Relaxed crystal structures

MoSi2 (P6222), relaxed in PBE:
{"group": "P6_222", "cell": {"a": 4.613, "c": 6.609}, "sites": [["Mo", "3d", 0.5, 0, 0.5], ["Si", "6j", 0.164, 0.328, 0.5]]}

NaLi3Si4 (Cc), relaxed in PBE:
{"group": "Ia", "cell": {"a": 9.477, "b": 5.848, "c": 9.795, "beta": 91.67}, "sites": [["Na", "4a", 0.8838, 0.0625, 0.0815], ["Li", "4a", 0.6082, 0.0512, 0.9171], ["Li", "4a", 0.3216, 0.3136, 0.8751], ["Li", "4a", 0.6685, 0.8097, 0.6388], ["Si", "4a", 0.9472, 0.5828, 0.1184], ["Si", "4a", 0.5396, 0.5941, 0.8955], ["Si", "4a", 0.3524, 0.8516, 0.8002], ["Si", "4a", 0.6276, 0.342, 0.7159]]}

MoSi2 (P6222), relaxed in PBE:
{"group": "P6_222", "cell": {"a": 4.557, "c": 13.568}, "sites": [["Mo", "3a", 0, 0, 0], ["Mo", "3d", 0.5, 0, 0.5], ["Si", "6i", 0.3349, 0.6698, 0], ["Si", "6j", 0.1647, 0.3294, 0.5]]}

MoSi2 (Cccm), relaxed in PBE:
{"group": "Cccm", "cell": {"a": 4.56, "b": 7.896, "c": 9.035}, "sites": [["Mo", "4a", 0, 0, 0.25], ["Mo", "4e", 0.25, 0.25, 0], ["Si", "8h", 0, 0.3348, 0.25], ["Si", "8l", 0.2523, 0.5816, 0]]}

WMoSi4 (P6222), relaxed in PBE:
{"group": "P6_222", "cell": {"a": 4.559, "c": 13.607}, "sites": [["Mo", "3a", 0, 0, 0], ["W", "3d", 0.5, 0, 0.5], ["Si", "6i", 0.3354, 0.6708, 0], ["Si", "6j", 0.1647, 0.3294, 0.5]]}

MoSi2 (F222), relaxed in PBE:
{"group": "F222", "cell": {"a": 4.564, "b": 7.916, "c": 22.503}, "sites": [["Mo", "4a", 0, 0, 0], ["Mo", "8h", 0.25, 0.25, 0.1006], ["Mo", "8g", 0, 0, 0.2005], ["Si", "8f", 0, 0.3348, 0], ["Si", "16k", 0.2535, 0.5822, 0.1003], ["Si", "16k", -0.0039, 0.3325, 0.2006]]}

MoSi2 (F222), relaxed in PBE:
{"group": "F222", "cell": {"a": 4.588, "b": 7.933, "c": 17.86}, "sites": [["Mo", "4a", 0, 0, 0], ["Mo", "8g", 0, 0, 0.374], ["Mo", "4c", 0.25, 0.25, 0.25], ["Si", "8f", 0, 0.3361, 0], ["Si", "16k", -0.0027, 0.3316, 0.3742], ["Si", "8i", 0.25, 0.5865, 0.25]]}

MoSi2 (C222), relaxed in PBE:
{"group": "C222", "cell": {"a": 4.583, "b": 7.92, "c": 11.198}, "sites": [["Mo", "2a", 0, 0, 0], ["Mo", "4k", 0.25, 0.25, 0.1977], ["Mo", "4k", 0.25, 0.25, 0.6023], ["Si", "4g", 0, 0.3365, 0], ["Si", "8l", 0.2472, 0.5812, 0.1982], ["Si", "8l", 0.2495, 0.5861, 0.6013]]}
